Relaxed structures from a DFT study of interstitial H near the interface of amorphous Al2O3 on amorphous In3GaZn2O8

They can include metastable forms and reference structures, such as a clean host or a free molecule. Learned potentials proposed many of the starting structures, and made any amorphous part.

A periodic cell (Al52Ga10HIn30O158Zn20, charge +1), relaxed in r2SCAN:
271
Lattice="11 0 0 0 11 0 0 0 26.1985" pbc="T T T"
O 0.367 10.128 0.206
In 8.307 3.497 0.334
O 7.541 9.461 0.265
In 2.542 3.769 0.605
O 5.59 7.125 0.619
Zn 6.885 0.205 0.832
Zn 3.572 0.379 0.769
Ga 5.752 5.239 1.039
O 9.235 5.185 1.022
In 3.506 7.464 1.082
In 9.4 9.157 1.128
O 5.98 3.182 1.169
O 1.353 7.775 1.181
O 3.873 5.216 1.405
In 0.087 6.089 1.401
Zn 0.04 2.476 1.576
O 9.178 2.26 1.741
O 3.291 9.708 1.722
O 3.322 2.072 1.922
Zn 1.353 9.746 1.955
O 1.045 4.004 2.252
O 9.404 7.516 2.449
O 5.854 0.105 2.483
O 0.856 0.835 2.544
O 8.858 10.552 2.622
Zn 8.453 5.718 2.714
In 5.351 2.132 2.823
O 6.509 5.612 2.789
O 3.972 7.301 3.138
Ga 2.341 1.556 3.44
Zn 4.184 5.221 3.376
Ga 10.353 0.143 3.509
In 4.319 9.483 3.542
Zn 8.882 2.736 3.564
O 0.559 6.549 3.618
O 0.248 9.475 3.637
O 7.174 1.976 3.975
O 9.455 4.516 4.044
Ga 10.178 7.759 4.139
Zn 2.324 7.166 4.226
In 7.276 10.706 4.189
O 3.536 0.382 4.261
O 4.738 3.542 4.274
In 0.665 4.474 4.276
O 6.156 8.931 4.281
In 6.424 6.883 4.597
O 10.085 1.51 4.677
O 2.671 5.328 4.736
O 1.799 2.608 4.854
O 8.534 7.12 5.066
O 2.974 8.722 5.209
Zn 1.209 9.498 5.363
O 8.806 10.171 5.648
In 6.334 2.795 5.714
O 6.85 4.936 5.72
O 10.841 8.129 5.91
Zn 4.239 0.439 6.049
O 6.297 0.531 5.999
In 3.325 3.921 6.008
In 8.953 4.996 6.074
O 0.147 4.845 6.313
O 5.142 6.867 6.279
Zn 1.141 1.632 6.436
In 9.204 1.026 6.545
O 4.395 2.301 6.669
O 8.186 2.93 6.8
O 1.272 10.692 6.838
In 8.871 8.409 6.896
H 1.126 3.93 7.105
Zn 0.387 6.604 7.069
In 3.893 8.227 7.117
Zn 5.901 5.468 7.356
O 1.852 3.319 7.496
O 4.305 10.258 7.595
O 10.708 1.84 7.659
O 9.385 6.406 7.672
O 1.796 7.779 7.854
O 7.157 8.743 8.044
In 6.413 10.761 8
O 4.203 4.678 8.091
Ga 0.943 9.502 8.189
O 8.336 0.548 8.419
In 3.975 2.615 8.717
O 10.187 9.154 8.763
O 5.922 1.733 8.898
In 7.758 2.768 8.9
O 6.84 4.816 8.955
In 0.302 2.957 9.266
Zn 8.646 5.598 9.281
O 4.362 8.045 9.258
O 9.416 3.836 9.745
O 3.098 1.091 9.781
Zn 2.295 7.5 9.799
O 1.781 9.642 9.842
In 3.906 10.134 9.827
In 6.546 8.21 9.988
In 4.852 5.186 10.085
In 9.229 0.048 10.204
O 6.017 10.275 10.19
O 1.873 3.717 10.349
Ga 10.169 8.049 10.319
O 8.506 7.212 10.409
O 10.801 1.312 10.515
O 0.533 6.886 10.577
Zn 1.461 0.402 10.687
O 4.617 3.215 10.74
Zn 5.943 1.551 10.909
O 7.926 1.643 10.901
O 3.206 6.292 11.04
O 6.019 6.493 11.176
O 9.855 9.498 11.509
Ga 2.994 2.78 11.606
In 1.417 5.322 11.828
In 9.188 2.902 11.934
O 3.696 9.549 11.981
Zn 7.886 6.373 12.138
O 2.116 1.297 12.297
In 4.471 7.49 12.28
O 10.863 3.95 12.381
O 7.926 4.516 12.571
O 6.24 8.607 12.617
O 5.252 1.237 12.679
Zn 5.468 10.356 12.798
O 2.88 4.115 12.857
O 10.012 1.382 13.322
Ga 9.905 8.962 13.296
O 8.678 7.568 13.483
Ga 0.838 1.439 13.594
In 2.445 9.462 13.642
O 0.61 8.382 13.716
O 0.862 5.678 13.963
O 3.402 7.529 13.994
Al 10.948 4.214 14.112
Ga 5.866 2.052 14.186
O 5.661 3.896 14.226
Al 7.507 4.214 14.263
O 7.688 2.401 14.415
Zn 3.837 4.503 14.378
In 7.107 8.507 14.56
O 1.318 10.957 14.568
O 0.924 2.886 14.726
O 6.315 10.448 14.659
O 9.392 9.921 14.812
Al 0.728 7.086 14.927
O 9.418 4.499 14.952
In 9.122 1.075 15.224
O 7.26 5.702 15.331
O 3.044 9.38 15.713
O 10.186 7.246 15.837
Al 3.626 7.635 15.849
O 5.228 1.575 15.912
O 4.038 5.77 15.908
Al 8.96 5.948 15.917
O 5.607 7.685 15.929
O 1.902 6.873 16.192
Al 6.117 0.061 16.278
O 2.99 3.528 16.28
Al 9.747 8.952 16.299
Al 1.804 10.523 16.27
Al 5.761 5.856 16.387
Al 1.206 2.645 16.49
O 8.059 8.478 16.61
O 10.369 2.068 16.69
Al 2.357 5.193 16.696
O 7.798 0.401 16.787
O 2.029 1.144 16.882
Al 4.524 2.87 16.948
O 0.264 9.718 16.936
O 0.624 4.312 17.051
O 5.727 4.179 17.214
Al 9.765 3.571 17.434
O 5.476 9.852 17.391
O 8.871 5.145 17.492
Al 6.525 8.285 17.481
O 8.025 2.875 17.848
O 3.834 7.759 17.854
O 6.61 6.415 17.958
Al 7.256 4.454 18.11
O 2.569 10.258 18.215
Al 4.07 9.411 18.349
Al 7.894 1.217 18.353
O 4.186 2.027 18.442
O 2.528 5.313 18.447
Al 2.517 1.135 18.712
Al 0.81 9.622 18.677
O 1.407 2.578 18.824
Al 2.695 6.972 18.947
Al 1.097 4.379 19.096
O 6.45 0.602 19.187
O 10.167 3.499 19.228
O 1.306 8.001 19.162
O 6.811 8.564 19.241
O 10.134 9.098 19.294
O 9.307 0.884 19.377
O 0.017 5.749 19.492
O 0.769 0.212 19.573
Al 10.867 1.856 19.556
Al 7.198 6.832 19.682
O 7.486 4.753 19.87
Al 10.649 7.447 19.93
Al 5.043 1.549 19.951
Al 9.412 5.051 20.02
O 8.903 6.823 20.058
O 4.514 9.379 20.143
Al 6.363 10.004 20.302
Al 9.459 10.359 20.283
O 3.337 0.885 20.4
O 3.424 6.799 20.538
O 5.879 2.856 20.938
O 1.84 4.319 20.89
O 5.916 6.414 20.861
O 7.952 10.218 21.096
O 0.415 1.916 21.295
Al 6.1 4.665 21.298
Al 4.807 7.786 21.287
O 5.54 0.378 21.413
Al 0.928 0.201 21.475
Al 3.768 10.488 21.5
Al 2.938 5.509 21.628
O 0.143 7.438 21.643
O 2.053 9.838 21.566
O 9.764 4.676 21.727
O 10.39 10.414 21.761
O 6.152 8.788 21.968
Al 1.38 3.102 22.083
O 4.353 4.585 22.197
Al 6.426 1.717 22.26
Al 1.691 8.165 22.406
Al 0.14 5.774 22.567
O 3.622 8.296 22.583
O 8.117 2.17 22.691
Al 7.555 9.519 22.665
O 7.15 4.8 22.812
O 1.919 6.33 22.8
Al 8.713 3.901 22.917
O 2.772 2.402 22.978
O 0.687 4.074 23.317
O 3.948 10.905 23.329
O 0.987 0.427 23.46
Al 4.126 3.41 23.511
O 8.984 8.873 23.492
Al 10.452 9.995 23.455
O 7.025 10.998 23.64
O 5.567 2.377 23.685
Al 2.624 0.879 23.893
O 0.737 8.806 23.886
O 10.1 5.964 23.979
O 5.01 6.417 24.079
Al 8.351 1.244 24.237
Al 6.553 5.724 24.23
Al 4.125 7.875 24.205
Al 5.372 10.756 24.379
Al 9.29 7.386 24.485
O 9.789 0.293 24.583
O 9.279 3.495 24.567
O 7.575 7.069 24.84
O 5.369 9.054 24.83
Al 10.981 4.066 24.911
O 3.997 3.397 25.291
O 2.806 8.047 25.349
Al 0.478 0.7 25.359
O 2.306 0.757 25.58
Al 5.669 2.59 25.604
O 6.572 4.559 25.567
O 7.434 1.755 25.665
Al 1.012 8.45 25.651
O 5.164 0.748 25.844
O 0.358 2.446 25.816
Al 6.554 8.172 25.822
O 10.242 7.835 25.896
O 1.031 5.036 25.976

A periodic cell (Al52Ga10HIn30O158Zn20, charge +1), relaxed in HSE06:
271
Lattice="11 0 0 0 11 0 0 0 26.1985" pbc="T T T"
O 0.32 10.064 0.212
O 7.525 9.463 0.255
In 8.255 3.523 0.362
O 5.525 7.173 0.627
In 2.568 3.739 0.654
Zn 6.906 0.228 0.787
Zn 3.592 0.328 0.765
O 9.233 5.174 1.014
Ga 5.723 5.283 1.045
O 5.97 3.199 1.144
In 3.462 7.459 1.106
In 9.38 9.11 1.063
O 1.312 7.718 1.151
O 3.849 5.216 1.427
In 0.081 6.029 1.39
Zn 0.054 2.385 1.609
O 9.179 2.26 1.692
O 3.262 9.667 1.758
O 3.295 2.018 1.927
Zn 1.321 9.716 1.956
O 1.059 3.927 2.287
O 5.858 0.131 2.433
O 9.445 7.501 2.391
O 0.863 0.776 2.602
O 8.86 10.506 2.578
Zn 8.443 5.744 2.688
In 5.342 2.131 2.772
O 6.511 5.661 2.756
O 3.912 7.251 3.179
Zn 4.079 5.157 3.423
Ga 10.318 0.075 3.527
Ga 2.349 1.532 3.486
Zn 8.854 2.729 3.505
O 0.557 6.481 3.602
O 0.239 9.426 3.649
In 4.235 9.443 3.589
O 7.148 1.975 3.945
O 9.422 4.51 4.001
Ga 10.194 7.726 4.087
In 7.257 10.692 4.114
O 4.687 3.496 4.203
O 6.107 8.949 4.225
O 3.538 0.349 4.31
In 0.633 4.417 4.292
Zn 2.298 7.091 4.303
In 6.37 6.909 4.55
O 10.024 1.504 4.605
O 1.774 2.547 4.924
O 2.62 5.253 4.871
O 8.505 7.136 4.984
O 2.903 8.704 5.241
Zn 1.141 9.46 5.416
O 8.859 10.167 5.541
In 6.306 2.898 5.609
O 6.798 5.001 5.66
O 10.825 8.038 5.88
Zn 4.402 0.488 6.035
O 6.435 0.51 6.009
In 8.879 5.073 5.986
In 3.144 3.842 6.208
O 0.032 4.76 6.293
O 5.144 6.934 6.261
In 9.083 1.069 6.413
Zn 1.281 1.505 6.56
O 4.538 2.363 6.63
O 8.111 2.977 6.737
H 10.672 3.218 6.827
In 8.887 8.412 6.807
O 0.997 10.652 6.9
Zn 0.343 6.523 7.072
In 3.878 8.253 7.111
O 10.618 2.341 7.293
Zn 5.84 5.478 7.316
O 9.338 6.41 7.62
O 4.353 10.274 7.58
O 2.132 2.773 7.788
O 1.757 7.737 7.857
O 7.208 8.753 7.949
In 6.492 10.762 8.01
O 4.169 4.678 8.081
Ga 0.911 9.44 8.263
O 8.456 0.605 8.355
In 4.042 2.511 8.718
In 7.795 2.796 8.847
O 10.166 9.122 8.816
O 6.006 1.703 8.937
O 6.836 4.825 8.908
In 0.419 3.011 9.199
Zn 8.661 5.579 9.244
O 4.403 7.997 9.19
O 9.477 3.816 9.691
Zn 2.256 7.492 9.812
In 6.577 8.115 9.832
O 1.878 9.595 9.826
In 4.019 10.046 9.847
O 3.376 1.002 9.974
O 0.012 1.146 10.027
In 4.795 5.213 10.047
O 6.135 10.15 10.147
In 9.3 0.072 10.181
O 1.85 3.8 10.417
O 8.495 7.178 10.403
Ga 10.135 8.045 10.368
O 0.504 6.895 10.63
Zn 1.633 0.402 10.656
O 4.622 3.258 10.718
Zn 5.974 1.603 10.926
O 8.019 1.663 10.874
O 3.195 6.327 11.05
O 5.989 6.518 11.118
O 9.843 9.521 11.527
Ga 3.007 2.849 11.61
In 1.4 5.351 11.874
In 9.13 2.977 11.986
O 3.732 9.533 12.014
Zn 7.826 6.45 12.166
O 2.08 1.385 12.269
In 4.477 7.476 12.299
O 10.825 3.968 12.418
O 7.903 4.579 12.616
O 5.362 1.216 12.69
O 6.216 8.533 12.744
Zn 5.506 10.323 12.839
O 2.908 4.17 12.872
O 10.034 1.386 13.28
Ga 9.912 8.99 13.32
O 8.684 7.61 13.509
Ga 0.852 1.458 13.6
O 0.614 8.401 13.744
In 2.464 9.434 13.665
O 0.835 5.698 13.976
O 3.402 7.518 14.012
Al 10.941 4.227 14.148
Ga 5.915 2.037 14.212
O 5.68 3.877 14.271
Al 7.505 4.237 14.304
O 7.735 2.422 14.392
Zn 3.853 4.481 14.421
In 7.115 8.511 14.62
O 1.379 10.976 14.552
O 0.933 2.901 14.732
O 6.353 10.466 14.693
O 9.426 9.954 14.839
Al 0.726 7.1 14.95
O 9.421 4.51 15.007
In 9.146 1.089 15.213
O 7.267 5.717 15.371
O 3.054 9.378 15.725
O 5.263 1.585 15.933
O 4.047 5.78 15.936
O 10.187 7.267 15.862
Al 3.627 7.632 15.868
Al 8.965 5.971 15.955
O 5.612 7.691 15.966
O 1.906 6.87 16.203
Al 6.148 0.072 16.312
O 3.013 3.539 16.283
Al 9.759 8.976 16.32
Al 1.826 10.537 16.27
Al 5.763 5.871 16.423
Al 1.217 2.657 16.498
O 8.068 8.5 16.631
O 10.376 2.086 16.668
Al 2.368 5.199 16.717
O 7.828 0.431 16.79
O 2.042 1.159 16.88
O 0.287 9.735 16.933
Al 4.546 2.882 16.961
O 0.643 4.325 17.036
O 5.739 4.195 17.236
Al 9.776 3.589 17.415
O 5.489 9.859 17.407
O 8.889 5.169 17.529
Al 6.53 8.291 17.507
O 8.041 2.904 17.842
O 3.829 7.766 17.871
O 6.621 6.426 17.978
Al 7.266 4.476 18.125
O 2.582 10.281 18.212
Al 4.072 9.419 18.349
Al 7.911 1.249 18.353
O 4.199 2.049 18.451
O 2.529 5.322 18.465
Al 2.536 1.156 18.712
Al 0.824 9.643 18.674
O 1.419 2.593 18.815
Al 2.689 6.982 18.964
Al 1.091 4.391 19.101
O 6.461 0.637 19.168
O 10.197 3.516 19.198
O 1.313 8.026 19.17
O 6.8 8.568 19.259
O 10.139 9.118 19.269
O 9.325 0.908 19.365
O 0.024 5.778 19.457
O 0.776 0.226 19.568
Al 10.882 1.872 19.552
Al 7.197 6.838 19.706
O 7.487 4.78 19.879
Al 10.649 7.467 19.916
Al 5.063 1.582 19.965
Al 9.42 5.071 19.969
O 8.909 6.84 20.041
O 4.508 9.4 20.142
Al 6.357 10.031 20.292
Al 9.465 10.378 20.261
O 3.342 0.917 20.395
O 3.412 6.81 20.558
O 1.818 4.34 20.913
O 5.913 6.433 20.886
O 5.886 2.883 20.965
O 7.954 10.241 21.065
O 0.427 1.923 21.287
Al 6.111 4.68 21.331
Al 4.801 7.808 21.3
O 5.554 0.415 21.388
Al 0.931 0.209 21.47
Al 3.775 10.526 21.476
O 9.816 4.657 21.644
O 0.132 7.457 21.629
O 2.065 9.856 21.561
Al 2.919 5.529 21.656
O 10.39 10.422 21.74
O 6.133 8.84 21.968
Al 1.351 3.122 22.097
O 4.334 4.606 22.228
Al 6.475 1.735 22.293
Al 1.677 8.177 22.395
Al 0.085 5.78 22.531
O 3.595 8.283 22.592
Al 7.532 9.602 22.649
O 8.136 2.31 22.696
O 7.156 4.872 22.84
O 1.857 6.328 22.814
O 2.734 2.428 23.017
Al 8.795 4.109 22.985
O 0.619 4.068 23.342
O 3.959 10.937 23.288
O 0.985 0.431 23.44
Al 10.414 10 23.429
Al 4.111 3.417 23.522
O 8.941 8.909 23.468
O 7.018 0.1 23.579
O 5.554 2.402 23.691
O 9.787 5.906 23.77
Al 2.622 0.867 23.879
O 0.712 8.82 23.867
O 4.97 6.451 24.113
Al 8.479 1.466 24.244
Al 6.514 5.771 24.243
Al 4.099 7.914 24.22
Al 5.386 10.811 24.336
Al 9.205 7.391 24.417
O 9.795 0.316 24.563
O 9.321 3.371 24.603
O 7.513 7.123 24.85
O 5.34 9.111 24.817
Al 0.053 3.829 24.966
Al 0.502 0.593 25.343
O 3.98 3.389 25.307
O 2.778 8.05 25.361
O 2.321 0.598 25.552
O 7.427 1.793 25.648
Al 5.657 2.585 25.592
O 6.568 4.624 25.591
Al 0.981 8.414 25.625
O 5.162 0.76 25.827
O 10.223 7.776 25.8
Al 6.495 8.211 25.821
O 0.434 2.309 25.854
O 0.995 4.916 25.993

A periodic cell (Al52Ga10HIn30O158Zn20, charge -1), relaxed in HSE06:
271
Lattice="11 0 0 0 11 0 0 0 26.1985" pbc="T T T"
O 7.53 9.453 0.24
O 0.313 10.055 0.196
In 8.214 3.51 0.384
O 5.491 7.165 0.578
In 2.543 3.707 0.66
Zn 6.931 0.228 0.784
Zn 3.59 0.3 0.764
O 9.206 5.175 0.949
Ga 5.696 5.279 1.022
O 5.96 3.173 1.126
In 3.429 7.45 1.096
O 1.284 7.707 1.121
In 9.37 9.077 1.095
O 3.828 5.198 1.395
In 0.064 6.001 1.4
Zn 0.023 2.295 1.625
O 9.144 2.21 1.661
O 3.241 9.646 1.75
O 3.267 1.986 1.909
Zn 1.297 9.698 1.976
O 1.014 3.872 2.247
O 5.858 0.111 2.39
O 9.463 7.452 2.385
O 0.836 0.703 2.623
O 8.859 10.467 2.603
O 6.485 5.663 2.715
Zn 8.422 5.715 2.662
In 5.326 2.089 2.765
O 3.889 7.234 3.145
Zn 4.111 5.148 3.401
Ga 2.33 1.478 3.483
Zn 8.847 2.667 3.499
O 0.573 6.436 3.55
In 4.227 9.402 3.593
Ga 10.292 10.984 3.633
O 0.233 9.35 3.677
O 7.135 1.926 3.933
O 9.364 4.475 3.916
Ga 10.208 7.64 4.125
O 4.712 3.478 4.163
O 6.125 8.914 4.152
In 7.248 10.677 4.154
O 3.571 0.332 4.271
In 0.618 4.363 4.259
Zn 2.295 7.052 4.318
O 10.02 1.485 4.607
In 6.403 6.894 4.565
O 2.648 5.218 4.804
O 1.769 2.521 4.885
O 8.51 7.133 4.96
O 2.929 8.663 5.231
Zn 1.14 9.351 5.463
In 6.312 2.857 5.603
O 6.799 4.979 5.636
O 8.902 10.172 5.553
O 10.851 7.921 5.933
O 6.362 0.439 5.989
Zn 4.341 0.483 6.047
In 8.902 4.978 5.969
O 10.986 4.784 6.145
In 3.139 3.833 6.17
O 5.173 6.969 6.271
In 9.196 1.062 6.507
Zn 1.161 1.569 6.574
O 4.544 2.365 6.603
O 8.101 2.939 6.734
In 8.901 8.384 6.83
O 1.077 10.631 6.851
In 3.88 8.254 7.155
Zn 5.841 5.474 7.293
Zn 0.307 6.345 7.289
O 10.616 2.044 7.568
O 9.212 6.382 7.587
O 4.306 10.29 7.611
O 2.16 2.816 7.717
O 1.833 7.824 7.9
O 7.207 8.761 7.987
In 6.44 10.758 8.022
O 4.163 4.706 8.063
Ga 0.942 9.48 8.258
O 8.373 0.549 8.389
H 0.631 5.28 8.63
In 4.02 2.558 8.703
In 7.78 2.778 8.843
O 10.192 9.129 8.813
O 5.966 1.717 8.912
O 6.781 4.828 8.904
In 0.391 3.36 8.97
Zn 8.583 5.617 9.238
O 4.395 8.039 9.254
O 9.36 3.88 9.726
Zn 2.249 7.465 9.809
In 6.566 8.168 9.891
O 1.796 9.768 9.86
In 3.928 10.109 9.88
O 3.314 1.095 9.996
In 4.833 5.214 10.034
In 9.323 0.138 10.173
O 6.049 10.19 10.19
O 10.817 1.5 10.388
O 1.851 3.73 10.438
O 8.514 7.208 10.423
Ga 10.157 8.083 10.387
Zn 1.484 0.626 10.577
O 4.655 3.272 10.727
O 0.566 7.028 10.802
Zn 5.975 1.659 10.929
O 7.967 1.673 10.891
O 3.221 6.305 11.044
O 6.021 6.511 11.145
O 9.824 9.556 11.54
Ga 3.024 2.795 11.583
In 9.313 2.952 11.789
In 1.44 5.314 11.861
O 3.725 9.525 12.022
Zn 7.882 6.376 12.153
O 2.125 1.333 12.315
In 4.481 7.482 12.278
O 10.845 4.051 12.465
O 5.345 1.229 12.7
O 8.015 4.528 12.652
O 6.22 8.559 12.718
Zn 5.516 10.342 12.776
O 2.923 4.122 12.866
O 10.05 1.432 13.327
Ga 9.919 8.977 13.307
O 8.693 7.59 13.513
Ga 0.871 1.454 13.603
In 2.454 9.444 13.647
O 0.612 8.397 13.785
O 3.414 7.527 14.005
O 0.911 5.666 14.065
Ga 5.913 2.027 14.222
Al 10.968 4.221 14.191
O 5.694 3.875 14.264
Al 7.528 4.188 14.302
Zn 3.868 4.48 14.386
O 7.709 2.403 14.519
In 7.125 8.524 14.585
O 1.359 10.959 14.568
O 6.356 10.466 14.685
O 0.956 2.883 14.759
O 9.416 9.939 14.832
Al 0.746 7.094 14.977
In 9.17 1.085 15.215
O 9.491 4.456 15.159
O 7.298 5.67 15.386
O 3.066 9.378 15.728
Al 3.639 7.632 15.846
O 5.254 1.569 15.948
O 4.052 5.769 15.914
O 10.202 7.255 15.888
O 5.627 7.673 15.942
Al 8.972 5.971 15.994
O 1.927 6.891 16.241
Al 6.162 0.066 16.302
O 3.017 3.529 16.303
Al 9.76 8.967 16.306
Al 1.826 10.526 16.261
Al 5.77 5.851 16.398
Al 1.237 2.644 16.518
O 8.074 8.471 16.623
O 10.403 2.059 16.707
Al 2.382 5.197 16.7
O 7.843 0.402 16.797
O 2.065 1.14 16.886
O 0.285 9.728 16.934
Al 4.544 2.869 16.964
O 0.659 4.325 17.048
O 5.729 4.186 17.24
Al 9.78 3.608 17.34
O 5.497 9.849 17.395
Al 6.53 8.276 17.485
O 8.893 5.191 17.589
O 8.043 2.906 17.808
O 3.853 7.755 17.869
O 6.611 6.416 17.967
Al 7.261 4.468 18.117
O 2.583 10.266 18.225
Al 7.913 1.254 18.334
Al 4.077 9.411 18.33
O 4.199 2.042 18.46
O 2.538 5.315 18.456
Al 2.538 1.144 18.71
Al 0.825 9.638 18.669
O 1.428 2.587 18.801
Al 2.689 6.978 18.942
Al 1.081 4.389 19.062
O 6.462 0.638 19.157
O 10.2 3.517 19.157
O 1.311 8.021 19.163
O 6.795 8.558 19.243
O 10.137 9.117 19.268
O 9.315 0.913 19.363
O 0.028 5.783 19.442
Al 10.875 1.875 19.514
O 0.767 0.225 19.554
Al 7.187 6.829 19.691
O 7.47 4.766 19.872
Al 9.417 5.064 19.915
Al 10.641 7.463 19.902
Al 5.062 1.572 19.966
O 8.9 6.833 20.023
O 4.504 9.393 20.128
Al 6.351 10.023 20.271
Al 9.459 10.382 20.25
O 3.33 0.911 20.399
O 3.401 6.808 20.547
O 1.8 4.339 20.901
O 5.901 6.421 20.87
O 5.884 2.866 20.967
O 7.945 10.232 21.047
O 0.413 1.925 21.261
Al 6.108 4.666 21.315
Al 4.792 7.798 21.289
O 5.546 0.399 21.37
Al 0.922 0.213 21.457
O 2.046 9.848 21.54
Al 3.762 10.511 21.465
O 9.808 4.658 21.605
Al 2.906 5.522 21.637
O 0.116 7.457 21.617
O 10.379 10.427 21.73
O 6.128 8.823 21.951
Al 1.328 3.123 22.083
O 4.32 4.594 22.205
Al 6.477 1.708 22.299
Al 1.662 8.177 22.382
Al 0.067 5.776 22.503
O 3.583 8.29 22.577
Al 7.513 9.604 22.634
O 8.134 2.316 22.68
O 7.145 4.872 22.826
O 1.841 6.323 22.794
O 2.716 2.434 23.003
Al 8.796 4.136 22.967
O 0.587 4.062 23.333
O 3.946 10.936 23.27
O 0.984 0.435 23.419
Al 10.395 9.999 23.418
O 6.984 0.098 23.541
Al 4.099 3.413 23.508
O 8.923 8.908 23.45
O 5.54 2.397 23.676
O 9.747 5.902 23.729
O 0.697 8.822 23.85
Al 2.616 0.872 23.867
O 4.949 6.445 24.059
Al 8.526 1.537 24.245
Al 6.491 5.767 24.228
Al 4.086 7.91 24.207
Al 5.372 10.806 24.321
Al 9.18 7.388 24.401
O 9.793 0.326 24.541
O 9.312 3.359 24.587
O 7.488 7.121 24.828
O 5.332 9.105 24.797
Al 0.044 3.813 24.971
Al 0.502 0.576 25.336
O 3.957 3.372 25.291
O 2.76 8.046 25.338
O 2.32 0.586 25.537
O 7.418 1.789 25.618
Al 5.637 2.568 25.579
O 6.536 4.618 25.57
Al 0.959 8.411 25.615
O 5.148 0.751 25.806
O 0.421 2.288 25.849
O 10.198 7.783 25.772
Al 6.484 8.214 25.813
O 0.984 4.909 25.979
